Computed properties of BaLaGa4 (P6/mmm)

BaLaGa4 was derived from BaLaZn4 (P6/mmm; itself a constructed crystal) by replacing Zn by Ga.

Method
Structure relaxed by r2SCAN in our DFT code. Relaxed separately: the hybrid HSE06 (our DFT code).

Computing times, on virtual CPUs of a shared Intel Xeon server
Method | k-points | One run
r2SCAN (our DFT code) | 9×9×5 | 58 s on 1 CPU
r2SCAN+D4 (VASP) | 9×9×5 | not given
HSE06 (our DFT code) | 7×7×4 | 53 s on 4 CPUs
HSE12s (our DFT code) | 7×7×4 | 69 s on 4 CPUs
One run is the wall time to compute the 6-atom cell from scratch, at fixed geometry with those k-points, plus any analysis of its bands, orbitals and charges, which differs between methods.

The cell's proportions changed by 30% as it relaxed. r2SCAN: This metal's phonons change too much with the k-mesh or smearing to give. The plasma energy is the unscreened one, from the bands' slopes on the Fermi surface, which was sampled on a fine grid of its own, and not on the k-mesh. It is not the plasmon's energy, which is shifted by transitions between bands. Among metals that have been measured, Drude fits to optical data mostly come within 10% of such values for simple and noble metals. They are up to about 40% lower for transition metals and their compounds, and lower still for strongly correlated ones. The mean over directions is a root mean square, and can be far from the value in any one direction: here the values in the basal plane and along c differ by a factor of up to 5.1. In so anisotropic a metal, the value for the direction that conducts least is rough, and can be off twofold or more. The product ρλ of resistivity and mean free path follows from the Fermi surface alone, which was sampled on a fine grid of its own, and not on the k-mesh. It assumes one mean free path λ for all electrons, and gives neither ρ nor λ by itself. The smaller it is, the less resistivity a thin film's or wire's surfaces add. As a guide to real films it is rough: among metals that have been measured, fits to resistivity against thickness match it for some, and are larger for most, at times tenfold. The mean over directions is a harmonic one, and can be far from the value in any one direction: here the values in the basal plane and along c differ more than tenfold. HSE06 tends to make a metal's bands too wide and its moments too large, so a GGA is often nearer to measurement.

Structure
The crystal is hexagonal (P6/mmm). Its primitive cell in JSON:
{"lattice_angstrom": [[4.3598, 0.0, 0.0], [-2.1799, 3.7757, 0.0], [0.0, 0.0, 9.5804]], "species": ["Ga", "Ga", "Ga", "Ga", "Ba", "La"], "fractional": [[0.3333, 0.6667, 0.2743], [0.6667, 0.3333, 0.7257], [0.6667, 0.3333, 0.2743], [0.3333, 0.6667, 0.7257], [0.0, 0.0, 0.0], [0.0, 0.0, 0.5]]}

Stability
At 0 K, PBEsol in our DFT code finds it unstable, with imaginary vibration at the zone centre (down to 44i cm⁻¹).

Properties
Property | Method and value
Formation energy (eV/atom) | r2SCAN gives −0.701, HSE06 gives −0.670
Volume per atom (Å³) | r2SCAN gives 26.28, HSE06 gives 26.48
Drude plasma energy (mean over directions), in eV | r2SCAN gives 2.46
Resistivity times mean free path, ρλ (mean over directions), in 10⁻¹⁶ Ω m² | r2SCAN gives 40.1

It has no band gap in r2SCAN, and the states at the Fermi level are mainly Ga p and La d. It has none in HSE06 or HSE12s either.